Relaxed structures from a DFT study of the ligand transfer F* + SiCl4 → Cl* + SiFCl3, which hands Cl to a top Al atom (originally bonded to 6 F) on α-AlF3(01-12) at its sixfold site

They can include metastable forms and reference structures, such as a clean host or a free molecule. Learned potentials proposed many of the starting structures, and made any amorphous part.

A slab (Al48Cl4F144Si), relaxed in r2SCAN+rVV10 with the first 56 atoms held:
197
Lattice="13.872 0 0 0.5614 13.8607 0 0 0 27.5" pbc="T T F"
F 6.68 0.451 6
F 13.616 0.451 6.001
F 3.353 3.916 6
F 10.285 3.914 6.001
F 6.958 7.379 6.001
F 13.898 7.383 6
F 3.633 10.847 6
F 10.57 10.849 6
F 1.965 0.369 7.363
F 8.901 0.369 7.363
F 3.991 1.794 7.396
F 10.927 1.794 7.397
F 5.574 3.834 7.363
F 12.509 3.834 7.362
F 0.663 5.26 7.395
F 7.6 5.259 7.396
F 2.246 7.3 7.363
F 9.181 7.299 7.362
F 4.272 8.725 7.396
F 11.207 8.725 7.395
F 5.854 10.765 7.363
F 12.791 10.765 7.363
F 0.944 12.19 7.396
F 7.88 12.19 7.396
Al 0.153 0.141 7.579
Al 7.089 0.141 7.579
Al 3.762 3.606 7.579
Al 10.697 3.606 7.58
Al 0.434 7.072 7.579
Al 7.37 7.071 7.579
Al 4.042 10.536 7.579
Al 10.978 10.537 7.579
Al 3.605 0.18 7.966
Al 10.541 0.18 7.967
Al 0.277 3.646 7.966
Al 7.214 3.645 7.967
Al 3.886 7.111 7.966
Al 10.822 7.111 7.965
Al 0.559 10.576 7.966
Al 7.494 10.576 7.966
F 6.93 1.913 8.076
F 13.866 1.913 8.076
F 2.002 3.298 8.083
F 8.938 3.297 8.086
F 3.603 5.378 8.076
F 10.539 5.378 8.075
F 5.611 6.763 8.085
F 12.546 6.763 8.082
F 7.211 8.843 8.075
F 14.147 8.843 8.077
F 2.283 10.227 8.084
F 9.219 10.228 8.083
F 3.883 12.308 8.076
F 10.819 12.308 8.077
F 5.891 13.693 8.084
F 12.827 13.693 8.084
F 4.142 3.339 9.422
F 11.076 3.34 9.424
F 0.813 6.802 9.419
F 7.749 6.805 9.424
F 4.421 10.267 9.423
F 11.357 10.268 9.421
F 8.032 13.733 9.419
F 1.079 13.75 9.452
F 3.291 0.604 9.614
F 10.243 0.609 9.616
F 6.899 4.071 9.615
F 13.836 4.055 9.617
F 3.575 7.535 9.615
F 10.508 7.535 9.614
F 7.182 10.998 9.615
F 14.119 10.996 9.616
F 5.458 0.596 10.864
F 12.401 0.603 10.927
F 0.666 2.009 10.933
F 7.604 2.017 10.877
F 2.13 4.059 10.872
F 9.064 4.064 10.875
F 4.277 5.481 10.879
F 11.211 5.483 10.878
F 5.74 7.528 10.879
F 12.673 7.529 10.873
F 0.951 8.943 10.875
F 7.886 8.946 10.884
F 2.413 10.988 10.882
F 9.347 10.993 10.877
F 4.564 12.407 10.876
F 11.495 12.411 10.878
Al 7.209 0.277 11.132
Al 3.88 3.74 11.138
Al 10.816 3.743 11.14
Al 0.554 7.205 11.133
Al 7.491 7.206 11.141
Al 4.164 10.671 11.14
Al 11.1 10.672 11.137
Al 0.278 0.269 11.204
Al 3.746 0.276 11.345
Al 10.961 7.21 11.348
Al 10.683 0.281 11.351
Al 0.415 3.743 11.353
Al 7.352 3.745 11.351
Al 4.026 7.209 11.35
Al 0.698 10.669 11.352
Al 7.634 10.676 11.351
F 3.498 2.041 11.612
F 10.425 2.046 11.616
F 5.598 3.422 11.612
F 12.53 3.428 11.617
F 7.103 5.508 11.616
F 14.037 5.509 11.603
F 2.272 6.884 11.609
F 9.207 6.886 11.612
F 3.778 8.972 11.617
F 10.709 8.973 11.612
F 5.882 10.349 11.613
F 12.814 10.344 11.61
F 7.385 12.439 11.612
F 14.318 12.422 11.627
F 2.566 13.8 11.617
F 9.487 13.816 11.6
F 6.891 0.744 12.862
F 3.575 4.212 12.873
F 10.501 4.217 12.873
F 7.187 7.671 12.879
F 14.119 7.668 12.867
F 3.861 11.139 12.878
F 10.791 11.136 12.873
F 13.886 0.675 12.966
F 11.067 0.001 13.064
F 0.816 3.498 13.065
F 7.74 3.471 13.071
F 4.42 6.937 13.068
F 11.348 6.935 13.068
F 1.085 10.383 13.071
F 8.024 10.406 13.072
F 4.707 13.859 13.061
F 9.05 0.649 14.337
F 2.143 0.631 14.438
F 4.274 2.145 14.379
F 11.204 2.156 14.405
F 5.73 4.095 14.43
F 12.659 4.13 14.408
F 0.958 5.61 14.393
F 7.874 5.607 14.414
F 2.407 7.565 14.412
F 9.338 7.562 14.432
F 4.555 9.074 14.411
F 11.484 9.071 14.397
F 6.013 11.032 14.427
F 12.939 11.026 14.435
F 1.202 12.503 14.438
F 8.175 12.538 14.417
Al 7.318 0.415 14.505
Al 3.985 3.878 14.52
Al 10.921 3.891 14.518
Al 0.663 7.337 14.512
Al 7.595 7.344 14.527
Al 4.268 10.812 14.527
Al 11.199 10.809 14.521
Al 0.394 0.39 14.687
Al 3.902 0.401 14.892
Al 10.794 0.405 14.879
Al 0.556 3.874 14.895
Al 7.495 3.858 14.915
Al 4.168 7.328 14.909
Al 11.109 7.329 14.91
Al 0.837 10.772 14.912
Al 7.778 10.793 14.915
F 5.697 0.076 15.068
F 12.568 0.1 15.114
F 0.214 2.108 15.085
F 7.194 2.054 15.132
F 2.361 3.552 15.099
F 9.295 3.56 15.096
F 3.86 5.526 15.125
F 10.787 5.532 15.138
F 5.967 7.021 15.098
F 12.907 7.007 15.083
F 0.529 8.973 15.116
F 7.467 8.991 15.131
F 2.644 10.479 15.101
F 9.576 10.475 15.1
F 4.142 12.458 15.138
F 11.052 12.458 15.117
F 10.414 0.828 16.445
F 3.701 0.84 16.485
F 0.276 4.316 16.476
F 7.212 4.275 16.499
F 3.881 7.747 16.492
F 10.843 7.764 16.493
F 0.537 11.1 16.516
F 7.494 11.211 16.499
Cl 0.988 0.057 17.128
Cl 12.615 2.192 18.267
Cl 12.524 12.776 18.398
Si 13.347 0.348 18.548
Cl 0.445 0.219 20.303

A slab (Al48Cl4F144Si), relaxed in r2SCAN+rVV10 with the first 56 atoms held:
197
Lattice="13.872 0 0 0.5614 13.8607 0 0 0 27.5" pbc="T T F"
F 6.68 0.451 6
F 13.616 0.451 6.001
F 3.353 3.916 6
F 10.285 3.914 6.001
F 6.958 7.379 6.001
F 13.898 7.383 6
F 3.633 10.847 6
F 10.57 10.849 6
F 1.965 0.369 7.363
F 8.901 0.369 7.363
F 3.991 1.794 7.396
F 10.927 1.794 7.397
F 5.574 3.834 7.363
F 12.509 3.834 7.362
F 0.663 5.26 7.395
F 7.6 5.259 7.396
F 2.246 7.3 7.363
F 9.181 7.299 7.362
F 4.272 8.725 7.396
F 11.207 8.725 7.395
F 5.854 10.765 7.363
F 12.791 10.765 7.363
F 0.944 12.19 7.396
F 7.88 12.19 7.396
Al 0.153 0.141 7.579
Al 7.089 0.141 7.579
Al 3.762 3.606 7.579
Al 10.697 3.606 7.58
Al 0.434 7.072 7.579
Al 7.37 7.071 7.579
Al 4.042 10.536 7.579
Al 10.978 10.537 7.579
Al 3.605 0.18 7.966
Al 10.541 0.18 7.967
Al 0.277 3.646 7.966
Al 7.214 3.645 7.967
Al 3.886 7.111 7.966
Al 10.822 7.111 7.965
Al 0.559 10.576 7.966
Al 7.494 10.576 7.966
F 6.93 1.913 8.076
F 13.866 1.913 8.076
F 2.002 3.298 8.083
F 8.938 3.297 8.086
F 3.603 5.378 8.076
F 10.539 5.378 8.075
F 5.611 6.763 8.085
F 12.546 6.763 8.082
F 7.211 8.843 8.075
F 14.147 8.843 8.077
F 2.283 10.227 8.084
F 9.219 10.228 8.083
F 3.883 12.308 8.076
F 10.819 12.308 8.077
F 5.891 13.693 8.084
F 12.827 13.693 8.084
F 4.142 3.337 9.419
F 11.063 3.353 9.45
F 0.813 6.804 9.422
F 7.748 6.806 9.423
F 4.421 10.27 9.424
F 11.357 10.267 9.42
F 1.094 13.732 9.423
F 8.029 13.734 9.423
F 3.294 0.603 9.616
F 10.229 0.601 9.616
F 6.914 4.074 9.616
F 13.837 4.069 9.614
F 3.572 7.537 9.615
F 10.51 7.52 9.618
F 7.18 11.001 9.614
F 14.118 11.001 9.615
F 5.459 0.599 10.88
F 12.395 0.591 10.883
F 0.676 2.011 10.876
F 7.606 2.016 10.878
F 2.131 4.061 10.869
F 9.073 4.067 10.924
F 4.275 5.483 10.876
F 11.21 5.474 10.93
F 5.735 7.53 10.876
F 12.673 7.525 10.873
F 0.949 8.946 10.879
F 7.883 8.949 10.877
F 2.412 10.993 10.878
F 9.346 10.995 10.876
F 4.559 12.411 10.884
F 11.495 12.407 10.876
Al 0.276 0.276 11.14
Al 7.212 0.277 11.139
Al 3.881 3.742 11.133
Al 0.552 7.205 11.138
Al 7.488 7.209 11.14
Al 4.163 10.672 11.14
Al 11.098 10.669 11.135
Al 10.823 3.734 11.197
Al 10.68 0.273 11.349
Al 0.419 3.741 11.347
Al 0.698 10.674 11.35
Al 7.633 10.676 11.349
Al 3.746 0.28 11.352
Al 7.354 3.747 11.35
Al 4.023 7.21 11.35
Al 10.96 7.208 11.355
F 3.496 2.043 11.613
F 10.43 2.025 11.625
F 5.598 3.421 11.6
F 12.549 3.404 11.614
F 7.097 5.512 11.614
F 14.042 5.506 11.612
F 2.27 6.887 11.611
F 9.203 6.893 11.616
F 3.774 8.974 11.615
F 10.709 8.974 11.605
F 12.817 10.35 11.61
F 5.879 10.352 11.612
F 7.381 12.439 11.613
F 14.323 12.437 11.617
F 2.555 13.814 11.613
F 9.487 13.809 11.611
F 6.91 0.743 12.877
F 13.845 0.744 12.877
F 3.569 4.209 12.865
F 7.174 7.685 12.872
F 14.118 7.678 12.873
F 3.857 11.137 12.878
F 10.792 11.13 12.872
F 10.562 4.14 12.956
F 4.14 0.009 13.071
F 0.812 3.462 13.064
F 7.732 3.466 13.063
F 4.411 6.937 13.07
F 11.359 6.966 13.069
F 1.093 10.403 13.068
F 8.019 10.402 13.068
F 11.624 13.842 13.07
F 2.129 0.639 14.417
F 4.288 2.142 14.414
F 11.193 2.101 14.422
F 5.724 4.115 14.362
F 0.943 5.608 14.372
F 7.88 5.622 14.388
F 2.4 7.561 14.429
F 9.331 7.595 14.411
F 4.544 9.072 14.413
F 11.498 9.073 14.421
F 6.007 11.028 14.428
F 12.949 11.031 14.406
F 1.235 12.54 14.412
F 8.155 12.539 14.398
Al 0.387 0.418 14.524
Al 7.31 0.417 14.528
F 9.053 0.629 14.464
Al 3.991 3.88 14.509
F 12.683 4.089 14.456
Al 0.655 7.342 14.52
Al 7.593 7.355 14.518
Al 4.264 10.809 14.527
Al 11.206 10.802 14.518
Al 10.934 3.843 14.671
Al 3.89 0.398 14.913
Al 10.832 0.374 14.902
Al 0.574 3.866 14.9
Al 7.475 3.877 14.884
Al 4.166 7.323 14.915
Al 11.097 7.328 14.905
Al 0.838 10.793 14.908
Al 7.776 10.796 14.91
F 5.687 0.081 15.104
F 12.634 0.077 15.09
F 0.259 2.061 15.144
F 7.157 2.069 15.121
F 2.371 3.539 15.069
F 9.244 3.544 15.092
F 3.861 5.52 15.131
F 10.758 5.557 15.077
F 5.967 7.024 15.092
F 12.904 7.013 15.1
F 0.529 8.992 15.124
F 7.457 8.999 15.135
F 2.638 10.486 15.102
F 9.575 10.48 15.086
F 11.077 12.441 15.126
F 4.137 12.458 15.129
F 10.574 0.727 16.513
F 3.6 0.815 16.496
F 0.385 4.325 16.488
F 7.135 4.326 16.452
F 3.88 7.738 16.498
F 10.811 7.738 16.492
F 0.54 11.215 16.488
F 7.503 11.229 16.492
Cl 11.506 3.598 17.172
Cl 8.542 2.217 18.189
Si 10.402 2.722 18.727
Cl 11.482 1.186 19.429
Cl 10.316 4.187 20.108

A slab (Al48Cl4F144Si), relaxed in r2SCAN+rVV10 with the first 56 atoms held:
197
Lattice="13.872 0 0 0.5614 13.8607 0 0 0 27.5" pbc="T T F"
F 6.68 0.451 6
F 13.616 0.451 6.001
F 3.353 3.916 6
F 10.285 3.914 6.001
F 6.958 7.379 6.001
F 13.898 7.383 6
F 3.633 10.847 6
F 10.57 10.849 6
F 1.965 0.369 7.363
F 8.901 0.369 7.363
F 3.991 1.794 7.396
F 10.927 1.794 7.397
F 5.574 3.834 7.363
F 12.509 3.834 7.362
F 0.663 5.26 7.395
F 7.6 5.259 7.396
F 2.246 7.3 7.363
F 9.181 7.299 7.362
F 4.272 8.725 7.396
F 11.207 8.725 7.395
F 5.854 10.765 7.363
F 12.791 10.765 7.363
F 0.944 12.19 7.396
F 7.88 12.19 7.396
Al 0.153 0.141 7.579
Al 7.089 0.141 7.579
Al 3.762 3.606 7.579
Al 10.697 3.606 7.58
Al 0.434 7.072 7.579
Al 7.37 7.071 7.579
Al 4.042 10.536 7.579
Al 10.978 10.537 7.579
Al 3.605 0.18 7.966
Al 10.541 0.18 7.967
Al 0.277 3.646 7.966
Al 7.214 3.645 7.967
Al 3.886 7.111 7.966
Al 10.822 7.111 7.965
Al 0.559 10.576 7.966
Al 7.494 10.576 7.966
F 6.93 1.913 8.076
F 13.866 1.913 8.076
F 2.002 3.298 8.083
F 8.938 3.297 8.086
F 3.603 5.378 8.076
F 10.539 5.378 8.075
F 5.611 6.763 8.085
F 12.546 6.763 8.082
F 7.211 8.843 8.075
F 14.147 8.843 8.077
F 2.283 10.227 8.084
F 9.219 10.228 8.083
F 3.883 12.308 8.076
F 10.819 12.308 8.077
F 5.891 13.693 8.084
F 12.827 13.693 8.084
F 4.138 3.341 9.424
F 11.077 3.34 9.423
F 0.811 6.804 9.423
F 7.748 6.804 9.421
F 4.42 10.269 9.423
F 11.359 10.266 9.42
F 1.095 13.734 9.421
F 8.018 13.746 9.444
F 3.307 0.605 9.617
F 10.234 0.603 9.615
F 6.9 4.059 9.617
F 13.835 4.07 9.614
F 3.572 7.534 9.615
F 10.51 7.531 9.615
F 7.182 10.995 9.615
F 14.12 10.999 9.616
F 5.465 0.6 10.927
F 12.398 0.599 10.875
F 0.668 2.017 10.879
F 7.603 2.01 10.919
F 2.126 4.065 10.875
F 9.065 4.062 10.873
F 4.274 5.482 10.882
F 11.211 5.478 10.885
F 5.736 7.53 10.878
F 12.674 7.526 10.88
F 0.95 8.945 10.883
F 7.886 8.942 10.878
F 2.412 10.993 10.882
F 9.349 10.986 10.876
F 4.56 12.411 10.883
F 11.505 12.408 10.88
Al 0.275 0.276 11.137
Al 3.878 3.743 11.141
Al 10.815 3.739 11.14
Al 0.553 7.206 11.14
Al 7.489 7.205 11.138
Al 4.165 10.672 11.141
Al 11.101 10.67 11.135
Al 7.218 0.269 11.187
Al 0.414 3.745 11.35
Al 3.745 0.281 11.355
Al 10.686 0.277 11.351
Al 7.35 3.744 11.352
Al 4.023 7.211 11.351
Al 10.96 7.207 11.351
Al 0.698 10.675 11.352
Al 7.634 10.669 11.351
F 3.488 2.046 11.614
F 10.431 2.041 11.613
F 5.594 3.426 11.615
F 12.533 3.421 11.611
F 7.099 5.51 11.606
F 14.037 5.508 11.615
F 2.27 6.886 11.613
F 9.206 6.884 11.611
F 3.773 8.973 11.614
F 10.713 8.97 11.613
F 5.879 10.343 11.61
F 12.818 10.346 11.61
F 7.385 12.422 11.621
F 14.319 12.437 11.614
F 2.551 13.815 11.602
F 9.505 13.797 11.61
F 6.965 0.68 12.939
F 13.847 0.74 12.874
F 3.561 4.21 12.876
F 10.506 4.199 12.88
F 7.183 7.669 12.875
F 14.119 7.671 12.879
F 3.862 11.136 12.878
F 10.794 11.131 12.868
F 4.102 0.008 13.073
F 11.085 0.021 13.069
F 0.803 3.474 13.069
F 7.75 3.503 13.064
F 4.41 6.936 13.071
F 11.35 6.931 13.071
F 1.088 10.4 13.071
F 8.015 10.384 13.071
F 2.116 0.64 14.44
F 9.083 0.646 14.448
F 11.208 2.146 14.448
F 4.259 2.152 14.424
F 5.715 4.129 14.398
F 12.657 4.105 14.409
F 0.934 5.608 14.415
F 7.881 5.612 14.422
F 2.398 7.562 14.427
F 9.337 7.565 14.415
F 4.549 9.072 14.401
F 11.496 9.067 14.398
F 6.01 11.024 14.448
F 12.948 11.024 14.422
F 1.23 12.534 14.408
F 8.179 12.503 14.433
Al 0.379 0.412 14.523
Al 3.977 3.887 14.525
Al 10.914 3.882 14.531
Al 0.655 7.345 14.528
Al 7.593 7.343 14.523
Al 4.265 10.808 14.528
Al 11.205 10.802 14.514
Al 7.343 0.382 14.645
Al 3.882 0.396 14.913
Al 10.832 0.393 14.919
Al 0.547 3.861 14.91
Al 7.478 3.867 14.897
Al 4.165 7.329 14.912
Al 11.101 7.328 14.91
Al 0.84 10.791 14.913
Al 7.781 10.778 14.912
F 5.655 0.064 15.048
F 12.631 0.074 15.089
F 0.238 2.061 15.123
F 7.14 2.092 15.059
F 2.347 3.563 15.1
F 9.285 3.558 15.102
F 3.847 5.532 15.139
F 10.79 5.529 15.138
F 5.964 7.017 15.092
F 12.9 7.02 15.101
F 0.528 8.99 15.134
F 7.465 8.982 15.136
F 2.637 10.474 15.098
F 9.58 10.457 15.081
F 4.122 12.45 15.134
F 11.072 12.454 15.093
F 3.613 0.803 16.504
F 10.608 0.764 16.528
F 0.245 4.273 16.492
F 7.183 4.266 16.485
F 3.891 7.765 16.493
F 10.812 7.765 16.489
F 0.549 11.214 16.495
F 7.504 11.162 16.513
Cl 7.618 0.337 17.239
Cl 10.326 11.619 18.003
Si 8.996 12.954 18.704
Cl 7.462 12.04 19.614
Cl 9.357 0.363 19.959

A slab (Al48ClF143), relaxed in r2SCAN+rVV10 with the first 56 atoms held:
192
Lattice="13.872 0 0 0.5614 13.8607 0 0 0 27.5" pbc="T T F"
F 6.68 0.451 6
F 13.616 0.451 6.001
F 3.353 3.916 6
F 10.285 3.914 6.001
F 6.958 7.379 6.001
F 13.898 7.383 6
F 3.633 10.847 6
F 10.57 10.849 6
F 1.965 0.369 7.363
F 8.901 0.369 7.363
F 3.991 1.794 7.396
F 10.927 1.794 7.397
F 5.574 3.834 7.363
F 12.509 3.834 7.362
F 0.663 5.26 7.395
F 7.6 5.259 7.396
F 2.246 7.3 7.363
F 9.181 7.299 7.362
F 4.272 8.725 7.396
F 11.207 8.725 7.395
F 5.854 10.765 7.363
F 12.791 10.765 7.363
F 0.944 12.19 7.396
F 7.88 12.19 7.396
Al 0.153 0.141 7.579
Al 7.089 0.141 7.579
Al 3.762 3.606 7.579
Al 10.697 3.606 7.58
Al 0.434 7.072 7.579
Al 7.37 7.071 7.579
Al 4.042 10.536 7.579
Al 10.978 10.537 7.579
Al 3.605 0.18 7.966
Al 10.541 0.18 7.967
Al 0.277 3.646 7.966
Al 7.214 3.645 7.967
Al 3.886 7.111 7.966
Al 10.822 7.111 7.965
Al 0.559 10.576 7.966
Al 7.494 10.576 7.966
F 6.93 1.913 8.076
F 13.866 1.913 8.076
F 2.002 3.298 8.083
F 8.938 3.297 8.086
F 3.603 5.378 8.076
F 10.539 5.378 8.075
F 5.611 6.763 8.085
F 12.546 6.763 8.082
F 7.211 8.843 8.075
F 14.147 8.843 8.077
F 2.283 10.227 8.084
F 9.219 10.228 8.083
F 3.883 12.308 8.076
F 10.819 12.308 8.077
F 5.891 13.693 8.084
F 12.827 13.693 8.084
F 4.139 3.339 9.424
F 11.076 3.34 9.424
F 0.812 6.805 9.424
F 7.748 6.805 9.424
F 4.42 10.27 9.424
F 11.357 10.269 9.423
F 1.094 13.734 9.424
F 8.028 13.735 9.424
F 3.294 0.602 9.616
F 10.23 0.603 9.616
F 6.903 4.067 9.617
F 13.84 4.067 9.616
F 3.575 7.533 9.616
F 10.511 7.533 9.615
F 7.183 10.997 9.616
F 14.12 10.998 9.616
F 5.459 0.596 10.88
F 12.395 0.597 10.878
F 0.67 2.015 10.884
F 7.605 2.014 10.885
F 2.131 4.062 10.883
F 9.067 4.062 10.883
F 4.277 5.48 10.883
F 11.213 5.48 10.882
F 5.739 7.527 10.88
F 12.675 7.527 10.879
F 0.949 8.945 10.885
F 7.886 8.945 10.884
F 2.411 10.991 10.881
F 9.347 10.991 10.879
F 4.558 12.41 10.883
F 11.494 12.409 10.88
Al 0.274 0.275 11.142
Al 7.21 0.275 11.143
Al 3.882 3.74 11.142
Al 10.819 3.74 11.143
Al 0.555 7.205 11.142
Al 7.491 7.206 11.142
Al 4.164 10.671 11.142
Al 11.099 10.67 11.14
Al 3.746 0.278 11.353
Al 10.682 0.278 11.352
Al 0.417 3.743 11.354
Al 7.353 3.743 11.353
Al 4.026 7.208 11.353
Al 10.962 7.208 11.352
Al 0.698 10.674 11.353
Al 7.635 10.674 11.353
F 3.495 2.041 11.615
F 10.431 2.041 11.614
F 5.599 3.419 11.611
F 12.536 3.419 11.611
F 7.103 5.507 11.614
F 14.039 5.506 11.615
F 2.272 6.884 11.611
F 9.208 6.884 11.611
F 3.776 8.972 11.615
F 10.712 8.972 11.613
F 5.881 10.349 11.612
F 12.816 10.35 11.612
F 7.384 12.436 11.615
F 14.32 12.437 11.615
F 2.553 13.815 11.611
F 9.489 13.814 11.609
F 6.902 0.735 12.88
F 13.841 0.739 12.879
F 3.578 4.204 12.879
F 10.52 4.207 12.879
F 7.184 7.67 12.878
F 14.121 7.669 12.879
F 3.858 11.134 12.879
F 10.792 11.134 12.877
F 4.136 0.004 13.071
F 11.078 0 13.066
F 0.803 3.469 13.074
F 7.74 3.47 13.071
F 4.416 6.935 13.071
F 11.352 6.935 13.07
F 1.086 10.404 13.073
F 8.026 10.404 13.072
F 2.12 0.625 14.415
F 9.062 0.627 14.378
F 4.267 2.139 14.411
F 11.197 2.134 14.383
F 5.729 4.09 14.425
F 12.664 4.083 14.437
F 0.935 5.603 14.41
F 7.871 5.605 14.408
F 2.4 7.555 14.419
F 9.337 7.555 14.419
F 4.545 9.07 14.411
F 11.481 9.069 14.406
F 6.01 11.022 14.418
F 12.944 11.022 14.424
F 1.213 12.536 14.418
F 8.158 12.537 14.422
Al 0.378 0.413 14.529
Al 7.315 0.412 14.531
Al 3.987 3.876 14.529
Al 10.922 3.876 14.532
Al 0.658 7.34 14.528
Al 7.594 7.341 14.528
Al 4.267 10.807 14.529
Al 11.202 10.805 14.525
Al 3.885 0.394 14.915
Al 10.813 0.401 14.913
Al 0.56 3.858 14.921
Al 7.494 3.86 14.916
Al 4.165 7.324 14.915
Al 11.101 7.324 14.914
Al 0.837 10.788 14.918
Al 7.774 10.789 14.918
F 5.686 0.092 15.1
F 12.613 0.094 15.092
F 0.255 2.055 15.139
F 7.198 2.057 15.134
F 2.359 3.552 15.095
F 9.292 3.559 15.087
F 3.861 5.523 15.131
F 10.798 5.524 15.131
F 5.965 7.021 15.098
F 12.901 7.02 15.097
F 0.534 8.987 15.13
F 7.471 8.988 15.13
F 2.638 10.487 15.098
F 9.576 10.488 15.101
F 4.144 12.453 15.131
F 11.076 12.46 15.117
F 3.59 0.816 16.493
F 0.28 4.284 16.501
F 7.206 4.283 16.495
F 3.872 7.746 16.494
F 10.811 7.751 16.492
F 0.545 11.206 16.498
F 7.48 11.206 16.498
Cl 10.417 0.947 16.944
